Relaxed structures from a DFT study of interstitial W at the Frank partial of interstitial type in Si (Fd-3m)

They can include metastable forms and reference structures, such as a clean host or a free molecule. Learned potentials proposed many of the starting structures, and made any amorphous part.

The defect in the dipole's cell (Si624W, charge +1, net moment 1 μB), relaxed in r2SCAN:
625
Lattice="20.0514 -20.3168 -0.0005 20.2121 20.3168 -0.0013 0 0 15.3992" pbc="T T T"
Si 25.351 -12.416 0.018
Si 25.366 -10.078 0.047
Si 18.654 -9.751 0.023
Si 14.127 -9.141 0.012
Si 20.904 -9.01 0.036
Si 14.145 -6.752 0.046
Si 29.941 -6.716 0.048
Si 29.985 -4.367 0.007
Si 27.651 0.531 0.005
Si 23.337 5.933 0.042
Si 25.563 6.828 0.011
Si 18.802 9.021 0.031
Si 21.047 9.779 0.009
Si 14.334 12.386 0.026
Si 16.608 12.959 -0.001
Si 27.652 -9.568 0.088
Si 27.653 -7.194 0.085
Si 20.934 -6.657 0.068
Si 23.216 -5.977 0.08
Si 16.384 -5.887 0.065
Si 23.273 -3.594 0.113
Si 16.401 -3.51 0.11
Si 25.569 -2.89 0.117
Si 11.807 -2.801 0.12
Si 18.683 -2.732 0.111
Si 21.011 0.385 0.149
Si 21.054 2.758 0.099
Si 16.465 3.598 0.122
Si 23.329 3.551 0.076
Si 16.505 5.973 0.086
Si 9.78 6.54 0.123
Si 18.782 6.669 0.062
Si 12.049 7.107 0.105
Si 12.05 9.481 0.082
Si 14.326 10.041 0.054
Si 18.734 -0.361 0.168
Si 25.505 -0.447 0.183
Si 14.177 2.884 0.155
Si 9.757 4.147 0.172
Si 14.188 0.468 0.268
Si 11.921 -0.294 0.424
Si 29.538 0.321 1.344
Si 8.278 -1.329 1.475
Si 5.988 -1.13 1.605
Si 5.935 1.13 1.665
Si 33.582 1.136 1.731
Si 19.705 -19.144 1.781
Si 6.377 -4.745 1.847
Si 8.499 -3.62 1.845
Si 35.652 -1.919 1.821
Si 33.486 -1.121 1.822
Si 3.822 1.954 1.757
Si 37.767 1.984 1.78
Si 22.112 16.016 1.844
Si 22.044 18.356 1.751
Si 19.891 19.162 1.785
Si 24.108 -16.066 1.882
Si 17.548 -15.989 1.866
Si 19.745 -15.202 1.874
Si 26.438 -13.268 1.943
Si 13.096 -13.123 1.894
Si 19.749 -12.871 1.909
Si 15.282 -12.186 1.908
Si 21.984 -12.152 1.924
Si 15.288 -9.836 1.937
Si 10.815 -9.538 1.899
Si 10.861 -7.162 1.892
Si 33.316 -4.749 1.93
Si 35.598 -4.238 1.888
Si 31.181 3.878 1.925
Si 6.355 4.727 1.903
Si 33.331 4.883 1.878
Si 26.727 6.099 1.939
Si 28.845 7.265 1.894
Si 22.198 9.044 1.937
Si 28.889 9.641 1.89
Si 24.421 9.914 1.916
Si 17.7 12.153 1.923
Si 24.426 12.269 1.886
Si 19.931 12.889 1.899
Si 26.608 13.248 1.87
Si 19.919 15.221 1.865
Si 28.742 -10.477 2.017
Si 22.009 -9.818 1.958
Si 24.286 -9.209 1.976
Si 17.518 -8.997 1.952
Si 31.014 -7.576 2.01
Si 24.309 -6.848 2
Si 17.537 -6.638 1.986
Si 26.592 -6.26 2.02
Si 12.988 -6.011 1.974
Si 19.802 -5.872 1.997
Si 26.633 -3.849 2.039
Si 12.978 -3.58 2.034
Si 19.84 -3.509 2.032
Si 22.134 -2.781 2.038
Si 15.244 -2.729 2.042
Si 17.612 2.799 2.049
Si 24.493 2.781 2.009
Si 19.9 3.534 2.023
Si 26.745 3.663 1.96
Si 19.926 5.898 1.989
Si 13.117 6.183 2.035
Si 22.186 6.682 1.967
Si 15.395 6.815 2.009
Si 8.693 7.466 2.034
Si 15.414 9.178 1.98
Si 17.686 9.816 1.954
Si 10.965 10.378 2.011
Si 13.248 13.238 1.956
Si 29.002 -3.749 2.055
Si 22.156 -0.403 2.082
Si 17.592 0.424 2.103
Si 24.421 0.382 2.099
Si 10.794 3.145 2.131
Si 13.078 3.781 2.071
Si 15.321 -0.338 2.166
Si 31.417 1.632 2.288
Si 10.874 0.712 2.427
Si 29.629 -1.648 2.6
Si 8.814 -0.064 3.338
Si 5.005 -1.915 3.552
Si 7.137 1.595 3.584
Si 34.634 1.953 3.634
Si 20.727 -18.341 3.706
Si 32.116 -1.476 3.706
Si 2.845 -1.153 3.663
Si 36.761 -1.142 3.702
Si 2.815 1.158 3.68
Si 36.785 1.174 3.707
Si 18.858 18.357 3.704
Si 20.818 -16.001 3.794
Si 23.036 -15.27 3.809
Si 16.465 -15.211 3.795
Si 23.07 -12.959 3.847
Si 16.436 -12.886 3.828
Si 18.65 -12.087 3.839
Si 11.964 -10.173 3.833
Si 7.572 -7.669 3.8
Si 9.711 -6.515 3.808
Si 5.169 -4.201 3.763
Si 9.727 -4.127 3.793
Si 32.24 -3.847 3.847
W 30.081 0.274 3.806
Si 7.441 3.876 3.825
Si 34.508 4.254 3.786
Si 29.978 6.699 3.849
Si 32.137 7.791 3.826
Si 25.583 9.212 3.842
Si 27.742 10.285 3.821
Si 21.046 12.12 3.826
Si 23.256 12.936 3.808
Si 16.607 12.958 3.844
Si 16.625 15.274 3.809
Si 23.213 15.256 3.773
Si 18.838 16.014 3.786
Si 25.351 -12.416 3.869
Si 25.367 -10.077 3.901
Si 18.66 -9.745 3.873
Si 27.653 -9.569 3.939
Si 14.132 -9.129 3.865
Si 20.911 -9.003 3.887
Si 14.148 -6.743 3.897
Si 20.944 -6.65 3.918
Si 23.229 -5.971 3.93
Si 16.387 -5.882 3.915
Si 21.06 2.759 3.949
Si 27.944 2.981 3.918
Si 23.337 3.549 3.933
Si 29.99 4.346 3.874
Si 23.341 5.931 3.894
Si 16.504 5.974 3.936
Si 18.781 6.67 3.912
Si 25.569 6.821 3.869
Si 18.801 9.022 3.881
Si 12.049 9.481 3.941
Si 21.047 9.779 3.859
Si 14.326 10.039 3.905
Si 14.334 12.383 3.878
Si 27.657 -7.194 3.951
Si 29.951 -6.759 4.001
Si 23.29 -3.589 3.954
Si 16.403 -3.506 3.959
Si 25.601 -2.904 3.983
Si 11.806 -2.802 3.97
Si 18.686 -2.73 3.96
Si 25.571 -0.467 4.027
Si 18.74 -0.359 4.018
Si 21.021 0.386 4.004
Si 14.175 2.884 4.005
Si 16.463 3.599 3.972
Si 9.756 4.147 4.023
Si 9.779 6.539 3.975
Si 12.049 7.108 3.957
Si 29.994 -4.427 4.087
Si 14.184 0.468 4.119
Si 27.761 0.47 4.203
Si 11.918 -0.294 4.275
Si 8.276 -1.328 5.326
Si 5.986 -1.129 5.455
Si 33.579 -1.107 5.543
Si 5.93 1.131 5.514
Si 31.436 1.507 5.519
Si 19.722 -19.144 5.633
Si 35.716 -1.937 5.608
Si 33.691 1.163 5.559
Si 3.816 1.954 5.606
Si 37.791 1.989 5.636
Si 22.042 18.358 5.594
Si 19.888 19.162 5.619
Si 24.107 -16.066 5.731
Si 17.554 -15.984 5.715
Si 19.749 -15.198 5.724
Si 13.109 -13.134 5.742
Si 10.86 -7.157 5.747
Si 6.377 -4.745 5.697
Si 35.613 -4.248 5.737
Si 8.498 -3.619 5.696
Si 33.349 4.868 5.725
Si 24.427 12.268 5.735
Si 19.931 12.89 5.747
Si 26.609 13.248 5.72
Si 19.92 15.221 5.713
Si 22.112 16.019 5.69
Si 26.438 -13.267 5.794
Si 19.755 -12.866 5.761
Si 15.288 -12.186 5.758
Si 21.99 -12.146 5.775
Si 15.292 -9.836 5.786
Si 22.016 -9.81 5.809
Si 10.814 -9.53 5.758
Si 24.293 -9.194 5.826
Si 17.521 -8.995 5.801
Si 17.54 -6.637 5.835
Si 12.988 -6.009 5.826
Si 19.805 -5.869 5.846
Si 33.322 -4.731 5.765
Si 31.242 3.798 5.757
Si 6.354 4.728 5.754
Si 19.927 5.898 5.837
Si 26.724 6.108 5.806
Si 22.186 6.682 5.817
Si 28.828 7.3 5.781
Si 22.198 9.044 5.786
Si 15.414 9.177 5.83
Si 28.88 9.665 5.763
Si 17.685 9.818 5.803
Si 24.422 9.912 5.765
Si 17.7 12.155 5.769
Si 13.252 13.25 5.8
Si 28.745 -10.473 5.872
Si 31.03 -7.604 5.915
Si 24.324 -6.83 5.854
Si 26.607 -6.229 5.872
Si 26.668 -3.82 5.908
Si 12.977 -3.579 5.885
Si 19.846 -3.507 5.877
Si 22.143 -2.781 5.883
Si 15.243 -2.729 5.891
Si 22.187 -0.403 5.921
Si 17.591 0.424 5.949
Si 17.612 2.798 5.897
Si 24.508 2.772 5.857
Si 19.901 3.534 5.871
Si 26.754 3.674 5.853
Si 13.076 3.781 5.922
Si 13.116 6.183 5.887
Si 15.394 6.814 5.859
Si 8.693 7.469 5.885
Si 10.974 10.359 5.887
Si 28.955 -3.24 5.956
Si 15.321 -0.339 6.013
Si 24.471 0.368 5.96
Si 10.792 3.144 5.982
Si 29.143 -0.79 6.056
Si 10.87 0.711 6.279
Si 8.808 -0.063 7.19
Si 5.002 -1.913 7.402
Si 30.921 0.218 7.369
Si 7.129 1.595 7.435
Si 32.494 -1.556 7.532
Si 2.841 -1.153 7.51
Si 36.764 -1.14 7.53
Si 2.818 1.158 7.535
Si 34.662 1.955 7.489
Si 18.862 18.359 7.542
Si 20.731 -18.341 7.564
Si 20.821 -15.999 7.645
Si 16.472 -15.21 7.649
Si 5.169 -4.2 7.612
Si 9.725 -4.123 7.645
Si 36.804 1.175 7.561
Si 34.518 4.254 7.64
Si 23.212 15.26 7.619
Si 18.845 16.016 7.636
Si 23.04 -15.267 7.659
Si 23.076 -12.954 7.697
Si 16.439 -12.887 7.679
Si 25.357 -12.405 7.719
Si 18.652 -12.087 7.69
Si 11.965 -10.191 7.682
Si 25.376 -10.063 7.75
Si 18.66 -9.746 7.723
Si 14.13 -9.137 7.714
Si 20.91 -9.004 7.737
Si 7.567 -7.657 7.659
Si 14.147 -6.749 7.747
Si 9.709 -6.509 7.662
Si 32.25 -3.866 7.691
Si 27.957 2.859 7.749
Si 7.439 3.875 7.675
Si 29.99 4.248 7.677
Si 23.338 5.928 7.744
Si 29.994 6.629 7.681
Si 25.562 6.827 7.727
Si 32.136 7.766 7.668
Si 18.802 9.022 7.728
Si 25.578 9.219 7.697
Si 21.046 9.781 7.707
Si 27.732 10.302 7.685
Si 21.046 12.121 7.674
Si 14.338 12.389 7.722
Si 23.253 12.941 7.653
Si 16.612 12.956 7.695
Si 16.634 15.272 7.662
Si 27.663 -9.546 7.789
Si 27.666 -7.165 7.8
Si 20.941 -6.652 7.767
Si 29.937 -6.619 7.818
Si 23.223 -5.97 7.779
Si 16.386 -5.885 7.763
Si 23.278 -3.591 7.806
Si 16.402 -3.508 7.807
Si 25.569 -2.888 7.821
Si 11.806 -2.801 7.821
Si 18.685 -2.731 7.805
Si 21.024 0.383 7.838
Si 21.06 2.757 7.794
Si 23.338 3.544 7.777
Si 16.462 3.597 7.82
Si 16.504 5.972 7.784
Si 9.78 6.539 7.825
Si 18.78 6.67 7.759
Si 12.051 7.099 7.815
Si 12.055 9.47 7.805
Si 14.327 10.042 7.753
Si 29.955 -4.229 7.859
Si 25.643 -0.461 7.881
Si 18.742 -0.361 7.858
Si 27.966 0.297 7.899
Si 14.175 2.881 7.853
Si 9.755 4.146 7.873
Si 14.184 0.466 7.966
Si 11.918 -0.295 8.124
Si 8.267 -1.327 9.178
Si 5.975 -1.128 9.309
Si 33.716 -1.097 9.447
Si 5.927 1.131 9.369
Si 33.676 1.168 9.393
Si 31.394 1.412 9.35
Si 22.041 18.358 9.443
Si 19.722 -19.144 9.492
Si 8.496 -3.616 9.547
Si 35.818 -1.945 9.483
Si 3.813 1.954 9.464
Si 37.791 1.986 9.498
Si 22.116 16.018 9.542
Si 19.887 19.162 9.467
Si 24.106 -16.065 9.582
Si 17.557 -15.987 9.567
Si 19.752 -15.2 9.576
Si 26.44 -13.263 9.643
Si 13.093 -13.171 9.589
Si 19.755 -12.868 9.611
Si 15.275 -12.207 9.607
Si 21.99 -12.146 9.625
Si 15.284 -9.851 9.636
Si 10.815 -9.539 9.603
Si 10.861 -7.164 9.595
Si 6.372 -4.737 9.55
Si 33.325 -4.739 9.613
Si 35.617 -4.248 9.586
Si 31.202 3.718 9.585
Si 6.353 4.73 9.603
Si 33.323 4.821 9.573
Si 26.73 6.076 9.639
Si 28.84 7.262 9.607
Si 22.193 9.047 9.634
Si 28.888 9.639 9.602
Si 24.411 9.929 9.61
Si 17.706 12.151 9.619
Si 24.42 12.281 9.583
Si 19.935 12.89 9.597
Si 13.255 13.247 9.646
Si 26.603 13.258 9.575
Si 19.926 15.221 9.562
Si 28.745 -10.466 9.717
Si 22.016 -9.81 9.658
Si 24.292 -9.191 9.675
Si 17.513 -9.005 9.65
Si 31.013 -7.541 9.726
Si 24.319 -6.827 9.702
Si 17.533 -6.644 9.684
Si 26.6 -6.217 9.721
Si 12.989 -6.012 9.675
Si 19.797 -5.875 9.694
Si 26.643 -3.806 9.742
Si 12.979 -3.581 9.734
Si 19.834 -3.512 9.726
Si 22.124 -2.785 9.728
Si 15.245 -2.731 9.741
Si 17.61 2.798 9.744
Si 24.499 2.757 9.7
Si 19.896 3.534 9.715
Si 26.757 3.626 9.665
Si 19.923 5.898 9.685
Si 13.121 6.171 9.736
Si 22.18 6.684 9.663
Si 15.396 6.812 9.707
Si 8.695 7.473 9.733
Si 15.419 9.175 9.676
Si 17.689 9.815 9.653
Si 10.965 10.401 9.719
Si 28.922 -3.172 9.783
Si 22.17 -0.407 9.757
Si 17.593 0.423 9.793
Si 24.447 0.354 9.77
Si 10.794 3.142 9.831
Si 13.079 3.774 9.772
Si 15.322 -0.34 9.86
Si 28.876 -0.712 9.973
Si 10.873 0.71 10.127
Si 8.813 -0.063 11.038
Si 30.83 0.084 11.144
Si 4.987 -1.91 11.257
Si 7.136 1.596 11.283
Si 20.72 -18.344 11.427
Si 32.507 -1.58 11.356
Si 2.822 -1.153 11.37
Si 36.813 -1.137 11.41
Si 2.809 1.158 11.392
Si 36.771 1.177 11.413
Si 34.616 1.952 11.351
Si 18.898 18.359 11.411
Si 20.817 -16.002 11.499
Si 23.037 -15.269 11.511
Si 16.467 -15.216 11.498
Si 23.073 -12.956 11.547
Si 16.433 -12.894 11.528
Si 18.645 -12.093 11.539
Si 11.962 -10.2 11.528
Si 7.57 -7.664 11.501
Si 9.71 -6.511 11.508
Si 5.165 -4.195 11.466
Si 9.726 -4.125 11.493
Si 32.244 -3.88 11.535
Si 7.44 3.876 11.523
Si 29.965 4.209 11.518
Si 34.511 4.25 11.492
Si 29.993 6.601 11.52
Si 25.552 6.845 11.54
Si 32.129 7.753 11.513
Si 25.574 9.229 11.527
Si 27.738 10.291 11.521
Si 21.044 12.123 11.528
Si 23.252 12.941 11.509
Si 16.617 12.952 11.543
Si 16.641 15.267 11.507
Si 23.21 15.261 11.475
Si 18.85 16.015 11.485
Si 25.355 -12.407 11.568
Si 25.373 -10.065 11.598
Si 18.654 -9.752 11.572
Si 27.66 -9.548 11.636
Si 14.126 -9.143 11.562
Si 20.903 -9.011 11.585
Si 27.657 -7.168 11.641
Si 14.146 -6.754 11.596
Si 20.93 -6.66 11.616
Si 29.924 -6.602 11.649
Si 23.209 -5.98 11.628
Si 16.384 -5.888 11.614
Si 21.051 2.757 11.638
Si 27.9 2.853 11.605
Si 23.324 3.546 11.612
Si 23.334 5.93 11.585
Si 16.505 5.973 11.636
Si 18.781 6.67 11.611
Si 18.802 9.022 11.581
Si 12.054 9.472 11.627
Si 21.045 9.781 11.559
Si 14.33 10.035 11.598
Si 14.345 12.378 11.564
Si 29.934 -4.202 11.679
Si 23.253 -3.603 11.653
Si 16.401 -3.51 11.659
Si 25.534 -2.901 11.666
Si 11.808 -2.802 11.669
Si 18.684 -2.733 11.658
Si 25.513 -0.471 11.735
Si 18.736 -0.362 11.706
Si 21.014 0.383 11.68
Si 14.178 2.881 11.705
Si 16.465 3.598 11.671
Si 9.756 4.146 11.722
Si 9.78 6.539 11.672
Si 12.051 7.101 11.652
Si 27.759 0.292 11.767
Si 14.189 0.466 11.817
Si 11.921 -0.295 11.974
Si 8.272 -1.328 13.023
Si 31.299 1.352 13.147
Si 5.982 -1.128 13.154
Si 5.935 1.132 13.216
Si 33.595 1.153 13.244
Si 19.692 -19.144 13.35
Si 35.814 -1.945 13.336
Si 33.708 -1.111 13.284
Si 3.822 1.954 13.31
Si 22.03 18.36 13.314
Si 24.108 -16.066 13.431
Si 17.544 -15.992 13.422
Si 19.742 -15.206 13.428
Si 13.082 -13.179 13.436
Si 10.814 -9.538 13.448
Si 10.861 -7.163 13.441
Si 33.342 -4.765 13.44
Si 6.375 -4.742 13.397
Si 35.624 -4.252 13.428
Si 8.498 -3.618 13.395
Si 37.75 1.98 13.36
Si 31.191 3.672 13.418
Si 33.305 4.811 13.416
Si 28.844 7.262 13.445
Si 28.89 9.638 13.445
Si 24.425 12.27 13.434
Si 26.606 13.251 13.419
Si 19.919 15.224 13.419
Si 22.11 16.02 13.397
Si 19.872 19.162 13.353
Si 26.438 -13.267 13.491
Si 19.746 -12.875 13.461
Si 15.267 -12.213 13.454
Si 21.981 -12.155 13.474
Si 15.28 -9.856 13.485
Si 22.004 -9.822 13.507
Si 24.279 -9.21 13.525
Si 17.51 -9.008 13.5
Si 31.025 -7.588 13.526
Si 24.296 -6.851 13.55
Si 17.531 -6.647 13.535
Si 12.988 -6.012 13.523
Si 19.795 -5.877 13.546
Si 24.47 2.776 13.544
Si 26.69 3.73 13.455
Si 6.354 4.728 13.452
Si 19.926 5.897 13.537
Si 26.705 6.138 13.46
Si 22.185 6.681 13.512
Si 22.197 9.044 13.484
Si 15.416 9.179 13.528
Si 17.687 9.817 13.505
Si 24.42 9.914 13.461
Si 10.97 10.37 13.545
Si 17.701 12.154 13.475
Si 19.931 12.892 13.452
Si 13.262 13.226 13.486
Si 28.743 -10.473 13.563
Si 26.572 -6.258 13.568
Si 26.591 -3.862 13.581
Si 12.979 -3.581 13.584
Si 19.835 -3.514 13.581
Si 28.845 -3.237 13.613
Si 22.126 -2.785 13.586
Si 15.245 -2.731 13.591
Si 22.134 -0.405 13.617
Si 17.596 0.423 13.646
Si 24.389 0.367 13.634
Si 17.613 2.798 13.597
Si 19.901 3.532 13.568
Si 13.078 3.78 13.621
Si 13.118 6.181 13.584
Si 15.395 6.815 13.559
Si 8.693 7.469 13.582
Si 28.709 -0.785 13.702
Si 15.324 -0.34 13.713
Si 10.794 3.143 13.68
Si 10.875 0.71 13.975
Si 30.693 -0.177 14.788
Si 8.815 -0.065 14.886
Si 5.004 -1.914 15.103
Si 7.139 1.595 15.134
Si 32.489 -1.635 15.181
Si 2.845 -1.153 15.218
Si 2.818 1.157 15.234
Si 34.532 1.955 15.207
Si 20.729 -18.343 15.264
Si 20.818 -16.003 15.346
Si 16.452 -15.218 15.349
Si 7.571 -7.666 15.348
Si 5.168 -4.201 15.314
Si 9.727 -4.126 15.342
Si 36.727 -1.139 15.302
Si 36.703 1.177 15.271
Si 29.972 4.202 15.348
Si 34.486 4.256 15.343
Si 23.212 15.256 15.324
Si 18.836 16.02 15.341
Si 18.835 18.366 15.287
Si 23.037 -15.271 15.359
Si 23.07 -12.96 15.396
Si 16.426 -12.893 15.378
Si 18.642 -12.093 15.388
Si 11.96 -10.195 15.374
Si 9.71 -6.513 15.356
Si 32.271 -3.936 15.366
Si 27.832 2.98 15.354
Si 7.441 3.876 15.374
Si 29.995 6.599 15.363
Si 32.129 7.76 15.361
Si 25.579 9.217 15.39
Si 27.738 10.29 15.367
Si 21.046 12.12 15.377
Si 23.255 12.936 15.358
Si 16.626 15.275 15.367
